Relaxed structures from a DFT study of these cases:
- Os (P63/mmc)
- pseudomorphic Os on Zn(0001)

They can include metastable forms and reference structures, such as a clean host or a free molecule. Learned potentials proposed many of the starting structures, and made any amorphous part.

Whole layers (OsZn8), relaxed in r2SCAN+rVV10 with the first 2 atoms held:
9
Lattice="2.5944 0 0 1.2972 2.2468 0 0 0 39.1" pbc="T T F"
Zn 0 0 2
Zn 2.594 1.498 4.44
Zn 1.297 2.245 6.819
Zn 2.594 1.494 9.236
Zn 1.297 2.241 11.727
Zn 2.594 1.49 14.236
Zn 1.297 2.237 16.671
Zn 2.594 1.486 18.992
Os 1.297 2.23 21.19

Whole layers (OsZn8), relaxed in r2SCAN+rVV10 with the first 2 atoms held:
9
Lattice="2.5944 0 0 1.2972 2.2468 0 0 0 39.1" pbc="T T F"
Zn 0 0 2
Zn 2.594 1.498 4.44
Zn 1.297 2.245 6.821
Zn 2.594 1.495 9.243
Zn 1.297 2.243 11.74
Zn 2.594 1.491 14.238
Zn 1.297 2.237 16.649
Zn 2.594 1.485 18.953
Os 1.297 0.734 21.155

Whole layers (OsZn8), relaxed in PBEsol with the first 2 atoms held:
9
Lattice="2.5966 0 0 1.2983 2.2487 0 0 0 39.1332" pbc="T T F"
Zn 0 0 2.002
Zn 2.597 1.499 4.444
Zn 1.298 2.248 6.827
Zn 2.597 1.497 9.249
Zn 1.298 2.245 11.73
Zn 2.597 1.494 14.21
Zn 1.298 2.242 16.619
Zn 2.597 1.491 18.93
Os 1.298 0.741 21.128

Whole layers (OsZn8), relaxed in rev-vdW-DF2 with the first 2 atoms held:
9
Lattice="2.6269 0 0 1.3135 2.275 0 0 0 39.5899" pbc="T T F"
Zn 0 0 2.025
Zn 2.627 1.517 4.496
Zn 1.313 2.273 6.943
Zn 2.627 1.513 9.433
Zn 1.313 2.269 11.985
Zn 2.627 1.508 14.55
Zn 1.313 2.265 17.037
Zn 2.627 1.504 19.403
Os 1.313 0.745 21.62

Whole layers (OsZn8), relaxed in RPBE with the first 2 atoms held:
9
Lattice="2.6765 0 0 1.3383 2.3179 0 0 0 40.3375" pbc="T T F"
Zn 0 0 2.063
Zn 2.677 1.545 4.581
Zn 2.677 0.002 7.079
Zn 2.676 1.548 9.623
Zn 2.677 0.004 12.233
Zn 2.677 1.551 14.857
Zn 2.677 0.007 17.393
Zn 2.677 1.553 19.804
Os 1.338 0.781 22.017

Whole layers (Os2Zn8), relaxed in r2SCAN+rVV10 with the first 2 atoms held:
10
Lattice="2.5944 0 0 1.2972 2.2468 0 0 0 39.1" pbc="T T F"
Zn 0 0 2
Zn 2.594 1.498 4.44
Zn 1.297 2.246 6.827
Zn 2.594 1.497 9.255
Zn 1.297 2.245 11.735
Zn 2.594 1.496 14.221
Zn 1.297 2.244 16.65
Zn 2.594 1.495 19.021
Os 1.297 0.746 21.326
Os 2.594 1.494 23.443

Whole layers (Os2Zn8), relaxed in r2SCAN+rVV10 with the first 2 atoms held:
10
Lattice="2.5944 0 0 1.2972 2.2468 0 0 0 39.1" pbc="T T F"
Zn 0 0 2
Zn 2.594 1.498 4.44
Zn 1.297 2.247 6.828
Zn 2.594 1.497 9.258
Zn 1.297 2.246 11.74
Zn 2.594 1.496 14.223
Zn 1.297 2.244 16.643
Zn 2.594 1.494 18.998
Os 1.297 0.744 21.31
Os 1.297 2.241 23.433

Whole layers (Os2Zn8), relaxed in PBEsol with the first 2 atoms held:
10
Lattice="2.5966 0 0 1.2983 2.2487 0 0 0 39.1332" pbc="T T F"
Zn 0 0 2.002
Zn 2.597 1.499 4.444
Zn 1.298 2.248 6.834
Zn 2.597 1.499 9.263
Zn 1.298 2.248 11.735
Zn 2.597 1.498 14.205
Zn 1.298 2.247 16.627
Zn 2.597 1.497 18.99
Os 1.298 0.748 21.299
Os 1.298 2.247 23.42

Whole layers (Os2Zn8), relaxed in rev-vdW-DF2 with the first 2 atoms held:
10
Lattice="2.6269 0 0 1.3135 2.275 0 0 0 39.5899" pbc="T T F"
Zn 0 0 2.025
Zn 2.627 1.517 4.496
Zn 1.313 2.274 6.96
Zn 2.627 1.515 9.47
Zn 1.313 2.273 12.016
Zn 2.627 1.514 14.565
Zn 1.313 2.272 17.069
Zn 2.627 1.513 19.5
Os 1.313 0.754 21.83
Os 1.313 2.271 23.953

Whole layers (Os2Zn8), relaxed in RPBE with the first 2 atoms held:
10
Lattice="2.6765 0 0 1.3383 2.3179 0 0 0 40.3375" pbc="T T F"
Zn 0 0 2.063
Zn 2.677 1.545 4.581
Zn 0.001 0.002 7.094
Zn 2.678 1.549 9.654
Zn 2.679 0.006 12.26
Zn 2.68 1.553 14.87
Zn 2.681 0.01 17.426
Zn 2.682 1.557 19.905
Os 1.343 0.786 22.249
Os 2.682 0.013 24.356

Whole layers (Os3Zn8), relaxed in r2SCAN+rVV10 with the first 2 atoms held:
11
Lattice="2.5944 0 0 1.2972 2.2468 0 0 0 39.1" pbc="T T F"
Zn 0 0 2
Zn 2.594 1.498 4.44
Zn 2.594 0.001 6.824
Zn 2.594 1.498 9.254
Zn 2.594 0.001 11.745
Zn 2.594 1.498 14.244
Zn 2.594 0.001 16.666
Zn 2.594 1.498 19.028
Os 1.297 0.749 21.296
Os 0 0 23.449
Os 1.297 0.749 25.588

Whole layers (Os3Zn8), relaxed in r2SCAN+rVV10 with the first 2 atoms held:
11
Lattice="2.5944 0 0 1.2972 2.2468 0 0 0 39.1" pbc="T T F"
Zn 0 0 2
Zn 2.594 1.498 4.44
Zn 1.297 2.245 6.827
Zn 2.594 1.494 9.255
Zn 1.297 2.241 11.747
Zn 2.594 1.491 14.242
Zn 1.297 2.24 16.667
Zn 2.594 1.49 19.026
Os 1.297 0.74 21.301
Os 1.297 2.237 23.483
Os 2.594 1.488 25.675

Whole layers (Os3Zn8), relaxed in PBEsol with the first 2 atoms held:
11
Lattice="2.5966 0 0 1.2983 2.2487 0 0 0 39.1332" pbc="T T F"
Zn 0 0 2.002
Zn 2.597 1.499 4.444
Zn 2.597 0.004 6.83
Zn 2.597 1.507 9.258
Zn 2.597 0.012 11.737
Zn 2.597 1.514 14.223
Zn 2.597 0.017 16.649
Zn 2.597 1.516 19.02
Os 1.298 0.764 21.287
Os 2.597 0.015 23.439
Os 1.298 0.764 25.576

Whole layers (Os3Zn8), relaxed in rev-vdW-DF2 with the first 2 atoms held:
11
Lattice="2.6269 0 0 1.3135 2.275 0 0 0 39.5899" pbc="T T F"
Zn 0 0 2.025
Zn 2.627 1.517 4.496
Zn 1.312 2.272 6.954
Zn 2.625 1.51 9.461
Zn 1.31 2.265 12.015
Zn 2.622 1.503 14.587
Zn 1.308 2.258 17.098
Zn 2.62 1.496 19.541
Os 1.306 0.736 21.825
Os 1.306 2.252 23.986
Os 1.306 0.736 26.131

Whole layers (Os3Zn8), relaxed in RPBE with the first 2 atoms held:
11
Lattice="2.6765 0 0 1.3383 2.3179 0 0 0 40.3375" pbc="T T F"
Zn 0 0 2.063
Zn 2.677 1.545 4.581
Zn 0.001 0.001 7.089
Zn 2.678 1.546 9.647
Zn 0.002 0.002 12.256
Zn 2.679 1.547 14.884
Zn 0.003 0.003 17.448
Zn 2.681 1.549 19.948
Os 1.343 0.776 22.242
Os 0.005 0.004 24.402
Os 1.343 0.776 26.539

Whole layers (OsZn8, net moment 0.2 μB), relaxed in r2SCAN+rVV10 with the first 2 atoms held:
9
Lattice="2.5944 0 0 1.2972 2.2468 0 0 0 39.1" pbc="T T F"
Zn 0 0 2
Zn 2.594 1.498 4.44
Zn 0 0 6.835
Zn 2.594 1.498 9.287
Zn 2.594 0.001 11.799
Zn 2.594 1.5 14.233
Zn 2.594 0.003 16.545
Os 2.594 1.501 18.778
Zn 2.594 0.003 21.077

Whole layers (OsZn8, net moment 0.3 μB), relaxed in r2SCAN+rVV10 with the first 2 atoms held:
9
Lattice="2.5944 0 0 1.2972 2.2468 0 0 0 39.1" pbc="T T F"
Zn 0 0 2
Zn 2.594 1.498 4.44
Zn 0 0 6.835
Zn 2.594 1.498 9.288
Zn 0 0 11.802
Zn 2.594 1.498 14.243
Zn 0 0 16.565
Os 2.594 1.497 18.793
Zn 1.297 0.749 21.081

Whole layers (OsZn8), relaxed in PBEsol with the first 2 atoms held:
9
Lattice="2.5966 0 0 1.2983 2.2487 0 0 0 39.1332" pbc="T T F"
Zn 0 0 2.002
Zn 2.597 1.499 4.444
Zn 1.298 2.248 6.84
Zn 2.597 1.497 9.285
Zn 1.298 2.246 11.781
Zn 2.597 1.495 14.214
Zn 1.298 2.244 16.535
Os 2.597 1.494 18.767
Zn 1.298 2.244 21.057

Whole layers (OsZn8), relaxed in rev-vdW-DF2 with the first 2 atoms held:
9
Lattice="2.6269 0 0 1.3135 2.275 0 0 0 39.5899" pbc="T T F"
Zn 0 0 2.025
Zn 2.627 1.517 4.496
Zn 1.313 2.274 6.957
Zn 2.627 1.515 9.468
Zn 2.627 0 12.05
Zn 2.627 1.519 14.559
Zn 2.627 0.004 16.935
Os 2.627 1.521 19.183
Zn 2.627 0.004 21.497

Whole layers (OsZn8), relaxed in RPBE with the first 2 atoms held:
9
Lattice="2.6765 0 0 1.3383 2.3179 0 0 0 40.3375" pbc="T T F"
Zn 0 0 2.063
Zn 2.677 1.545 4.581
Zn 2.677 0.002 7.095
Zn 2.677 1.548 9.661
Zn 2.677 0.003 12.305
Zn 2.677 1.547 14.862
Zn 2.677 0.001 17.278
Os 2.677 1.546 19.53
Zn 2.676 0.001 21.851
